Relaxed structures from a DFT study of the reaction MoO2Cl2 → MoOCl2* + O* (dissociative adsorption) on bare Ru(0001)

They can include metastable forms and reference structures, such as a clean host or a free molecule. Learned potentials proposed many of the starting structures, and made any amorphous part.

A slab (Cl2MoO2Ru64), relaxed in r2SCAN+rVV10 with the first 32 atoms held:
69
Lattice="10.788 0 0 -5.394 9.3427 0 0 0 22.5" pbc="T T F"
Ru 0 1.557 6
Ru 2.697 1.557 6
Ru 5.394 1.557 6
Ru 8.091 1.557 6
Ru -1.348 3.893 6
Ru 1.349 3.893 6
Ru 4.046 3.893 6
Ru 6.743 3.893 6
Ru -2.697 6.229 6
Ru 0 6.229 6
Ru 2.697 6.229 6
Ru 5.394 6.229 6
Ru -4.045 8.564 6
Ru -1.348 8.564 6
Ru 1.349 8.564 6
Ru 4.046 8.564 6
Ru 1.349 0.779 8.126
Ru 4.045 0.779 8.126
Ru 6.743 0.779 8.126
Ru 9.44 0.779 8.126
Ru 0 3.114 8.126
Ru 2.697 3.114 8.126
Ru 5.394 3.114 8.126
Ru 8.091 3.114 8.126
Ru -1.348 5.45 8.126
Ru 1.349 5.45 8.126
Ru 4.046 5.45 8.126
Ru 6.743 5.45 8.126
Ru -2.697 7.786 8.126
Ru 0 7.786 8.126
Ru 2.697 7.786 8.126
Ru 5.394 7.786 8.126
Ru 8.086 1.546 10.215
Ru 2.695 1.565 10.248
Ru 5.39 1.559 10.248
Ru 0.003 6.233 10.233
Ru 5.387 6.238 10.249
Ru -1.353 8.567 10.248
Ru -0.01 1.569 10.26
Ru -1.354 3.892 10.262
Ru 1.336 3.89 10.266
Ru 4.04 3.901 10.255
Ru 6.737 3.901 10.261
Ru -2.7 6.223 10.274
Ru 2.699 6.228 10.266
Ru -4.047 8.566 10.254
Ru 1.344 8.561 10.259
Ru 4.047 8.567 10.258
Ru 1.345 0.793 12.299
Ru 4.004 0.772 12.291
Ru 6.743 0.787 12.301
Ru 9.461 0.77 12.296
Ru 0.028 3.096 12.326
Ru 2.687 3.121 12.298
Ru 5.363 3.085 12.31
Ru 1.378 5.462 12.296
Ru 4.016 5.47 12.296
Ru -2.712 7.833 12.29
Ru 0.02 7.802 12.282
Ru 2.702 7.778 12.294
Ru 5.376 7.821 12.297
Ru 8.097 3.117 12.366
Ru -1.303 5.534 12.366
Ru 6.701 5.489 12.366
Cl 6.637 2.216 14.295
O -1.207 5.901 14.357
Mo -2.152 4.367 14.531
Cl 6.532 5.487 14.845
O -1.269 3.271 15.467

A slab (Cl2MoO2Ru64), relaxed in r2SCAN+rVV10 with the first 32 atoms held:
69
Lattice="10.788 0 0 -5.394 9.3427 0 0 0 22.5" pbc="T T F"
Ru 0 1.557 6
Ru 2.697 1.557 6
Ru 5.394 1.557 6
Ru 8.091 1.557 6
Ru -1.348 3.893 6
Ru 1.348 3.893 6
Ru 4.045 3.893 6
Ru 6.743 3.893 6
Ru -2.697 6.228 6
Ru 0 6.228 6
Ru 2.697 6.228 6
Ru 5.394 6.228 6
Ru -4.045 8.564 6
Ru -1.348 8.564 6
Ru 1.348 8.564 6
Ru 4.045 8.564 6
Ru 1.348 0.779 8.126
Ru 4.045 0.779 8.126
Ru 6.743 0.779 8.126
Ru 9.44 0.779 8.126
Ru 0 3.114 8.126
Ru 2.697 3.114 8.126
Ru 5.394 3.114 8.126
Ru 8.091 3.114 8.126
Ru -1.348 5.45 8.126
Ru 1.348 5.45 8.126
Ru 4.045 5.45 8.126
Ru 6.743 5.45 8.126
Ru -2.697 7.786 8.126
Ru 0 7.786 8.126
Ru 2.697 7.786 8.126
Ru 5.394 7.786 8.126
Ru 4.039 3.863 10.234
Ru 2.667 6.242 10.235
Ru 5.429 6.251 10.186
Ru 0.002 1.56 10.256
Ru 2.688 1.554 10.251
Ru 5.39 1.557 10.263
Ru 8.083 1.555 10.251
Ru -1.348 3.897 10.255
Ru 1.344 3.893 10.273
Ru 6.737 3.895 10.255
Ru -2.7 6.226 10.272
Ru -0.01 6.226 10.251
Ru -4.052 8.565 10.273
Ru -1.351 8.565 10.275
Ru 1.344 8.565 10.264
Ru 4.043 8.563 10.254
Ru 4.03 5.446 12.176
Ru 4.036 0.749 12.3
Ru 1.337 0.767 12.301
Ru 6.732 0.776 12.295
Ru 9.439 0.819 12.293
Ru -0.038 3.096 12.299
Ru 5.444 3.108 12.331
Ru 8.121 3.099 12.293
Ru 6.724 5.425 12.328
Ru -1.369 5.451 12.302
Ru -2.682 7.798 12.305
Ru -0.034 7.797 12.301
Ru 2.713 7.839 12.333
Ru 5.359 7.787 12.328
Ru 2.693 3.049 12.397
Ru 1.286 5.486 12.398
Mo 3.059 4.894 14.342
O 2.834 3.128 14.47
Cl 5.711 4.421 14.48
O 1.412 5.572 14.467
Cl 3.98 7.416 14.489

A slab (Cl2MoO2Ru64), relaxed in r2SCAN+rVV10 with the first 32 atoms held:
69
Lattice="10.788 0 0 -5.394 9.3427 0 0 0 22.5" pbc="T T F"
Ru 0 1.557 6
Ru 2.697 1.557 6
Ru 5.394 1.557 6
Ru 8.091 1.557 6
Ru -1.348 3.893 6
Ru 1.349 3.893 6
Ru 4.046 3.893 6
Ru 6.743 3.893 6
Ru -2.697 6.229 6
Ru 0 6.229 6
Ru 2.697 6.229 6
Ru 5.394 6.229 6
Ru -4.045 8.564 6
Ru -1.348 8.564 6
Ru 1.349 8.564 6
Ru 4.046 8.564 6
Ru 1.349 0.779 8.126
Ru 4.045 0.779 8.126
Ru 6.743 0.779 8.126
Ru 9.44 0.779 8.126
Ru 0 3.114 8.126
Ru 2.697 3.114 8.126
Ru 5.394 3.114 8.126
Ru 8.091 3.114 8.126
Ru -1.348 5.45 8.126
Ru 1.349 5.45 8.126
Ru 4.046 5.45 8.126
Ru 6.743 5.45 8.126
Ru -2.697 7.786 8.126
Ru 0 7.786 8.126
Ru 2.697 7.786 8.126
Ru 5.394 7.786 8.126
Ru 2.695 1.546 10.249
Ru -1.355 3.889 10.229
Ru 6.747 3.9 10.247
Ru 2.68 6.233 10.211
Ru -4.058 8.577 10.245
Ru -1.361 8.568 10.238
Ru 1.363 8.568 10.224
Ru 0 1.569 10.266
Ru 5.386 1.552 10.254
Ru 8.084 1.564 10.258
Ru 1.341 3.908 10.259
Ru 4.046 3.903 10.261
Ru -2.691 6.236 10.276
Ru -0.002 6.221 10.259
Ru 5.385 6.22 10.266
Ru 4.033 8.558 10.269
Ru 1.319 0.807 12.291
Ru 4.065 0.81 12.303
Ru 6.746 0.751 12.301
Ru 9.416 0.757 12.299
Ru 0.027 3.129 12.298
Ru 2.69 3.062 12.29
Ru 5.384 3.143 12.301
Ru 8.079 3.097 12.289
Ru 6.684 5.44 12.297
Ru -2.753 7.834 12.343
Ru 5.413 7.811 12.287
Ru -1.334 5.412 12.43
Ru 1.315 5.406 12.369
Ru 4.137 5.398 12.37
Ru -0.021 7.826 12.367
Ru 2.689 7.881 12.37
O 2.737 6.222 13.48
Mo -0.926 7.21 14.446
O -2.477 8.024 14.433
Cl -1.374 4.903 14.807
Cl 0.563 7.628 16.109

A slab (Cl2MoO2Ru64), relaxed in r2SCAN+rVV10 with the first 32 atoms held:
69
Lattice="10.788 0 0 -5.394 9.3427 0 0 0 22.5" pbc="T T F"
Ru 0 1.557 6
Ru 2.697 1.557 6
Ru 5.394 1.557 6
Ru 8.091 1.557 6
Ru -1.348 3.893 6
Ru 1.349 3.893 6
Ru 4.046 3.893 6
Ru 6.743 3.893 6
Ru -2.697 6.229 6
Ru 0 6.229 6
Ru 2.697 6.229 6
Ru 5.394 6.229 6
Ru -4.045 8.564 6
Ru -1.348 8.564 6
Ru 1.349 8.564 6
Ru 4.046 8.564 6
Ru 1.349 0.779 8.126
Ru 4.045 0.779 8.126
Ru 6.743 0.779 8.126
Ru 9.44 0.779 8.126
Ru 0 3.114 8.126
Ru 2.697 3.114 8.126
Ru 5.394 3.114 8.126
Ru 8.091 3.114 8.126
Ru -1.348 5.45 8.126
Ru 1.349 5.45 8.126
Ru 4.046 5.45 8.126
Ru 6.743 5.45 8.126
Ru -2.697 7.786 8.126
Ru 0 7.786 8.126
Ru 2.697 7.786 8.126
Ru 5.394 7.786 8.126
Ru 2.692 1.554 10.245
Ru 8.093 1.557 10.25
Ru 4.059 3.899 10.211
Ru 0.002 6.225 10.209
Ru -4.063 8.56 10.248
Ru 0.006 1.551 10.278
Ru 5.386 1.559 10.254
Ru -1.358 3.906 10.26
Ru 1.348 3.908 10.26
Ru 6.741 3.89 10.258
Ru -2.69 6.224 10.276
Ru 2.683 6.212 10.264
Ru 5.386 6.234 10.257
Ru -1.342 8.565 10.265
Ru 1.334 8.56 10.263
Ru 4.052 8.576 10.255
Ru 1.349 0.728 12.349
Ru 4.086 0.771 12.306
Ru 6.728 0.753 12.303
Ru 9.401 0.755 12.296
Ru 2.724 3.143 12.33
Ru 5.374 3.11 12.294
Ru 8.057 3.141 12.294
Ru 4.009 5.449 12.302
Ru 6.758 5.453 12.302
Ru -2.745 7.785 12.284
Ru 2.735 7.809 12.292
Ru 5.37 7.759 12.295
Ru -0.046 3.086 12.374
Ru -1.45 5.412 12.365
Ru 1.421 5.429 12.393
Ru -0.008 7.882 12.368
O -0.031 6.254 13.478
Mo 1.825 2.898 14.52
Cl 1.746 0.546 14.827
Cl -0.535 3.116 14.758
O 2.712 3.899 15.529

A slab (Cl2MoO2Ru64), relaxed in r2SCAN+rVV10 with the first 32 atoms held:
69
Lattice="10.788 0 0 -5.394 9.3427 0 0 0 22.5" pbc="T T F"
Ru 0 1.557 6
Ru 2.697 1.557 6
Ru 5.394 1.557 6
Ru 8.091 1.557 6
Ru -1.348 3.893 6
Ru 1.349 3.893 6
Ru 4.046 3.893 6
Ru 6.743 3.893 6
Ru -2.697 6.229 6
Ru 0 6.229 6
Ru 2.697 6.229 6
Ru 5.394 6.229 6
Ru -4.045 8.564 6
Ru -1.348 8.564 6
Ru 1.349 8.564 6
Ru 4.046 8.564 6
Ru 1.349 0.779 8.126
Ru 4.045 0.779 8.126
Ru 6.743 0.779 8.126
Ru 9.44 0.779 8.126
Ru 0 3.114 8.126
Ru 2.697 3.114 8.126
Ru 5.394 3.114 8.126
Ru 8.091 3.114 8.126
Ru -1.348 5.45 8.126
Ru 1.349 5.45 8.126
Ru 4.046 5.45 8.126
Ru 6.743 5.45 8.126
Ru -2.697 7.786 8.126
Ru 0 7.786 8.126
Ru 2.697 7.786 8.126
Ru 5.394 7.786 8.126
Ru 5.388 1.564 10.25
Ru 8.088 1.557 10.245
Ru -1.364 3.912 10.239
Ru 4.056 3.897 10.207
Ru 0.001 6.215 10.224
Ru -4.062 8.558 10.247
Ru 0.004 1.55 10.274
Ru 2.687 1.562 10.253
Ru 1.346 3.902 10.282
Ru 6.735 3.897 10.254
Ru -2.692 6.228 10.266
Ru 2.679 6.213 10.272
Ru 5.389 6.234 10.26
Ru -1.344 8.565 10.26
Ru 1.341 8.562 10.261
Ru 4.053 8.567 10.252
Ru 6.699 0.743 12.291
Ru 4.08 0.767 12.294
Ru 9.397 0.767 12.316
Ru 5.384 3.112 12.296
Ru 8.087 3.141 12.306
Ru 4.018 5.464 12.302
Ru 6.761 5.462 12.295
Ru 5.38 7.749 12.294
Ru -2.737 7.788 12.282
Ru 2.736 7.799 12.289
Ru 1.37 0.723 12.356
Ru -0.06 3.074 12.393
Ru 2.79 3.131 12.37
Ru -1.438 5.434 12.362
Ru 1.418 5.446 12.402
Ru -0.003 7.887 12.361
O -0.041 6.282 13.479
Cl 9.342 2.293 14.284
Mo 1.576 3.013 14.346
Cl 1.588 0.695 14.871
O 1.733 4.398 15.307

A slab (Cl2MoO2Ru64), relaxed in r2SCAN+rVV10 with the first 32 atoms held:
69
Lattice="10.788 0 0 -5.394 9.3427 0 0 0 22.5" pbc="T T F"
Ru 0 1.557 6
Ru 2.697 1.557 6
Ru 5.394 1.557 6
Ru 8.091 1.557 6
Ru -1.348 3.893 6
Ru 1.348 3.893 6
Ru 4.045 3.893 6
Ru 6.743 3.893 6
Ru -2.697 6.228 6
Ru 0 6.228 6
Ru 2.697 6.228 6
Ru 5.394 6.228 6
Ru -4.045 8.564 6
Ru -1.348 8.564 6
Ru 1.348 8.564 6
Ru 4.045 8.564 6
Ru 1.348 0.779 8.126
Ru 4.045 0.779 8.126
Ru 6.743 0.779 8.126
Ru 9.44 0.779 8.126
Ru 0 3.114 8.126
Ru 2.697 3.114 8.126
Ru 5.394 3.114 8.126
Ru 8.091 3.114 8.126
Ru -1.348 5.45 8.126
Ru 1.348 5.45 8.126
Ru 4.045 5.45 8.126
Ru 6.743 5.45 8.126
Ru -2.697 7.786 8.126
Ru 0 7.786 8.126
Ru 2.697 7.786 8.126
Ru 5.394 7.786 8.126
Ru 5.395 1.554 10.248
Ru 1.342 3.895 10.216
Ru 6.74 3.893 10.244
Ru -2.71 6.237 10.244
Ru 2.69 6.229 10.229
Ru 5.397 6.238 10.245
Ru 1.353 8.569 10.246
Ru 4.039 8.568 10.241
Ru 8.084 1.548 10.26
Ru 0.001 1.577 10.266
Ru 2.701 1.567 10.271
Ru -1.347 3.889 10.28
Ru 4.044 3.885 10.278
Ru 0.007 6.231 10.273
Ru -4.048 8.552 10.26
Ru -1.351 8.566 10.256
Ru 1.35 0.726 12.292
Ru 3.997 0.811 12.301
Ru 9.486 0.807 12.305
Ru 5.344 3.128 12.298
Ru 8.137 3.131 12.305
Ru -1.413 5.472 12.287
Ru 4.091 5.493 12.29
Ru 6.733 5.451 12.299
Ru -0.055 7.739 12.341
Ru -2.715 7.791 12.295
Ru 5.39 7.79 12.305
Ru 6.748 0.87 12.422
Ru -0.083 3.069 12.369
Ru 2.781 3.068 12.368
Ru 1.355 5.499 12.351
Ru 2.734 7.748 12.376
O 1.349 3.871 13.475
O 0.187 7.6 14.421
Mo 1.738 8.426 14.394
Cl 6.887 1.434 14.77
Cl 3.176 8.045 16.121

A slab (Cl2MoO2Ru64), relaxed in r2SCAN+rVV10 with the first 32 atoms held:
69
Lattice="10.788 0 0 -5.394 9.3427 0 0 0 22.5" pbc="T T F"
Ru 0 1.557 6
Ru 2.697 1.557 6
Ru 5.394 1.557 6
Ru 8.091 1.557 6
Ru -1.348 3.893 6
Ru 1.349 3.893 6
Ru 4.046 3.893 6
Ru 6.743 3.893 6
Ru -2.697 6.229 6
Ru 0 6.229 6
Ru 2.697 6.229 6
Ru 5.394 6.229 6
Ru -4.045 8.564 6
Ru -1.348 8.564 6
Ru 1.349 8.564 6
Ru 4.046 8.564 6
Ru 1.349 0.779 8.126
Ru 4.045 0.779 8.126
Ru 6.743 0.779 8.126
Ru 9.44 0.779 8.126
Ru 0 3.114 8.126
Ru 2.697 3.114 8.126
Ru 5.394 3.114 8.126
Ru 8.091 3.114 8.126
Ru -1.348 5.45 8.126
Ru 1.349 5.45 8.126
Ru 4.046 5.45 8.126
Ru 6.743 5.45 8.126
Ru -2.697 7.786 8.126
Ru 0 7.786 8.126
Ru 2.697 7.786 8.126
Ru 5.394 7.786 8.126
Ru 2.695 1.53 10.205
Ru 1.333 3.902 10.236
Ru 4.068 3.907 10.205
Ru -0.008 1.56 10.278
Ru 5.397 1.556 10.273
Ru 8.088 1.559 10.254
Ru -1.338 3.891 10.268
Ru 6.739 3.885 10.265
Ru -2.694 6.227 10.272
Ru 0.007 6.22 10.268
Ru 2.691 6.233 10.278
Ru 5.397 6.241 10.251
Ru -4.055 8.555 10.251
Ru -1.344 8.571 10.265
Ru 1.345 8.566 10.254
Ru 4.041 8.567 10.262
Ru 2.731 3.095 12.205
Ru 1.353 0.746 12.319
Ru 4.015 0.799 12.327
Ru 6.758 0.77 12.308
Ru 9.408 0.761 12.304
Ru 5.361 3.13 12.327
Ru 8.07 3.121 12.299
Ru -1.391 5.475 12.306
Ru 4.076 5.461 12.32
Ru 6.772 5.469 12.29
Ru -2.699 7.75 12.29
Ru -0.017 7.8 12.299
Ru 2.697 7.821 12.304
Ru 5.387 7.79 12.293
Ru -0.086 3.058 12.398
Ru 1.354 5.553 12.398
Mo 1.614 3.739 14.306
Cl 2.569 1.187 14.484
O -0.021 3.025 14.453
Cl 4.301 4.19 14.484
O 1.411 5.512 14.454

A slab (Cl2MoO2Ru64), relaxed in r2SCAN+rVV10 with the first 32 atoms held:
69
Lattice="10.788 0 0 -5.394 9.3427 0 0 0 22.5" pbc="T T F"
Ru 0 1.557 6
Ru 2.697 1.557 6
Ru 5.394 1.557 6
Ru 8.091 1.557 6
Ru -1.348 3.893 6
Ru 1.349 3.893 6
Ru 4.046 3.893 6
Ru 6.743 3.893 6
Ru -2.697 6.229 6
Ru 0 6.229 6
Ru 2.697 6.229 6
Ru 5.394 6.229 6
Ru -4.045 8.564 6
Ru -1.348 8.564 6
Ru 1.349 8.564 6
Ru 4.046 8.564 6
Ru 1.349 0.779 8.126
Ru 4.045 0.779 8.126
Ru 6.743 0.779 8.126
Ru 9.44 0.779 8.126
Ru 0 3.114 8.126
Ru 2.697 3.114 8.126
Ru 5.394 3.114 8.126
Ru 8.091 3.114 8.126
Ru -1.348 5.45 8.126
Ru 1.349 5.45 8.126
Ru 4.046 5.45 8.126
Ru 6.743 5.45 8.126
Ru -2.697 7.786 8.126
Ru 0 7.786 8.126
Ru 2.697 7.786 8.126
Ru 5.394 7.786 8.126
Ru -0.002 1.533 10.21
Ru -1.374 3.907 10.205
Ru 1.358 3.902 10.238
Ru -2.705 6.242 10.249
Ru 2.7 1.56 10.277
Ru 5.392 1.559 10.252
Ru 8.085 1.556 10.273
Ru 4.03 3.889 10.265
Ru 6.74 3.885 10.264
Ru 0.002 6.234 10.278
Ru 2.684 6.22 10.268
Ru 5.387 6.228 10.271
Ru -4.04 8.554 10.25
Ru -1.347 8.566 10.262
Ru 1.349 8.565 10.253
Ru 4.038 8.571 10.265
Ru -0.046 3.093 12.214
Ru 1.338 0.746 12.323
Ru 4.07 0.758 12.303
Ru 6.722 0.768 12.307
Ru 9.462 0.796 12.325
Ru 5.41 3.123 12.299
Ru 8.116 3.129 12.325
Ru -1.386 5.464 12.32
Ru 4.084 5.476 12.305
Ru 6.707 5.468 12.289
Ru -2.694 7.79 12.293
Ru -0.006 7.82 12.304
Ru 2.707 7.8 12.299
Ru 5.389 7.751 12.291
Ru 2.783 3.057 12.394
Ru 1.339 5.551 12.396
Mo 1.109 3.724 14.304
O 2.756 3.035 14.447
Cl 0.155 1.195 14.498
Cl -1.594 4.173 14.468
O 1.28 5.5 14.454

A slab (Cl2MoO2Ru64), relaxed in r2SCAN+rVV10 with the first 32 atoms held:
69
Lattice="10.788 0 0 -5.394 9.3427 0 0 0 22.5" pbc="T T F"
Ru 0 1.557 6
Ru 2.697 1.557 6
Ru 5.394 1.557 6
Ru 8.091 1.557 6
Ru -1.348 3.893 6
Ru 1.349 3.893 6
Ru 4.046 3.893 6
Ru 6.743 3.893 6
Ru -2.697 6.229 6
Ru 0 6.229 6
Ru 2.697 6.229 6
Ru 5.394 6.229 6
Ru -4.045 8.564 6
Ru -1.348 8.564 6
Ru 1.349 8.564 6
Ru 4.046 8.564 6
Ru 1.349 0.779 8.126
Ru 4.045 0.779 8.126
Ru 6.743 0.779 8.126
Ru 9.44 0.779 8.126
Ru 0 3.114 8.126
Ru 2.697 3.114 8.126
Ru 5.394 3.114 8.126
Ru 8.091 3.114 8.126
Ru -1.348 5.45 8.126
Ru 1.349 5.45 8.126
Ru 4.046 5.45 8.126
Ru 6.743 5.45 8.126
Ru -2.697 7.786 8.126
Ru 0 7.786 8.126
Ru 2.697 7.786 8.126
Ru 5.394 7.786 8.126
Ru 5.391 1.56 10.247
Ru 8.094 1.555 10.249
Ru -0.021 6.247 10.193
Ru 2.717 6.226 10.235
Ru 0.005 1.55 10.251
Ru 2.699 1.573 10.259
Ru -1.358 3.898 10.27
Ru 1.356 3.887 10.251
Ru 4.032 3.894 10.272
Ru 6.741 3.891 10.266
Ru -2.702 6.224 10.251
Ru 5.403 6.229 10.254
Ru -4.05 8.567 10.258
Ru -1.338 8.568 10.279
Ru 1.335 8.56 10.263
Ru 4.043 8.569 10.254
Ru 1.353 0.726 12.298
Ru 4.05 0.756 12.296
Ru 6.744 0.78 12.3
Ru 9.427 0.751 12.292
Ru -0.063 3.054 12.338
Ru 5.42 3.121 12.3
Ru 8.055 3.111 12.3
Ru -1.368 5.44 12.346
Ru 6.772 5.448 12.299
Ru 1.381 5.482 12.282
Ru 4.069 5.483 12.306
Ru -2.723 7.807 12.296
Ru 0.005 7.769 12.346
Ru 2.728 7.803 12.295
Ru 5.388 7.784 12.298
Ru 2.745 3.115 12.471
O 0.09 5.939 13.774
O -0.047 3.224 14.411
Mo 1.317 4.33 14.423
Cl 3.008 2.641 14.816
Cl 2.109 5.658 16.11

A slab (Cl2MoO2Ru64), relaxed in r2SCAN+rVV10 with the first 32 atoms held:
69
Lattice="10.788 0 0 -5.394 9.3427 0 0 0 22.5" pbc="T T F"
Ru 0 1.557 6
Ru 2.697 1.557 6
Ru 5.394 1.557 6
Ru 8.091 1.557 6
Ru -1.348 3.893 6
Ru 1.348 3.893 6
Ru 4.045 3.893 6
Ru 6.743 3.893 6
Ru -2.697 6.228 6
Ru 0 6.228 6
Ru 2.697 6.228 6
Ru 5.394 6.228 6
Ru -4.045 8.564 6
Ru -1.348 8.564 6
Ru 1.348 8.564 6
Ru 4.045 8.564 6
Ru 1.348 0.779 8.126
Ru 4.045 0.779 8.126
Ru 6.743 0.779 8.126
Ru 9.44 0.779 8.126
Ru 0 3.114 8.126
Ru 2.697 3.114 8.126
Ru 5.394 3.114 8.126
Ru 8.091 3.114 8.126
Ru -1.348 5.45 8.126
Ru 1.348 5.45 8.126
Ru 4.045 5.45 8.126
Ru 6.743 5.45 8.126
Ru -2.697 7.786 8.126
Ru 0 7.786 8.126
Ru 2.697 7.786 8.126
Ru 5.394 7.786 8.126
Ru 8.088 1.557 10.238
Ru -1.346 3.891 10.243
Ru 4.051 3.893 10.21
Ru 5.397 6.243 10.245
Ru 0 1.552 10.261
Ru 2.685 1.573 10.265
Ru 5.39 1.558 10.25
Ru 1.352 3.888 10.267
Ru 6.745 3.884 10.258
Ru -2.697 6.232 10.26
Ru 0.002 6.225 10.264
Ru 2.69 6.232 10.273
Ru -4.05 8.563 10.254
Ru -1.352 8.567 10.26
Ru 1.343 8.561 10.251
Ru 4.035 8.564 10.258
Ru 1.344 0.747 12.309
Ru 9.414 0.742 12.296
Ru 4.032 0.754 12.299
Ru 6.735 0.771 12.293
Ru 5.384 3.104 12.308
Ru 8.065 3.127 12.284
Ru -1.398 5.475 12.291
Ru 4.07 5.478 12.298
Ru 6.77 5.468 12.281
Ru -2.704 7.794 12.299
Ru -0.016 7.812 12.297
Ru 2.693 7.81 12.298
Ru 5.387 7.8 12.292
Ru -0.112 3.046 12.366
Ru 2.72 3.085 12.426
Ru 1.338 5.522 12.37
Cl 4.223 4.021 14.256
O -0.506 3.241 14.354
Mo 1.246 3.617 14.456
O 1.35 5.389 14.456
Cl 1.994 2.261 16.134
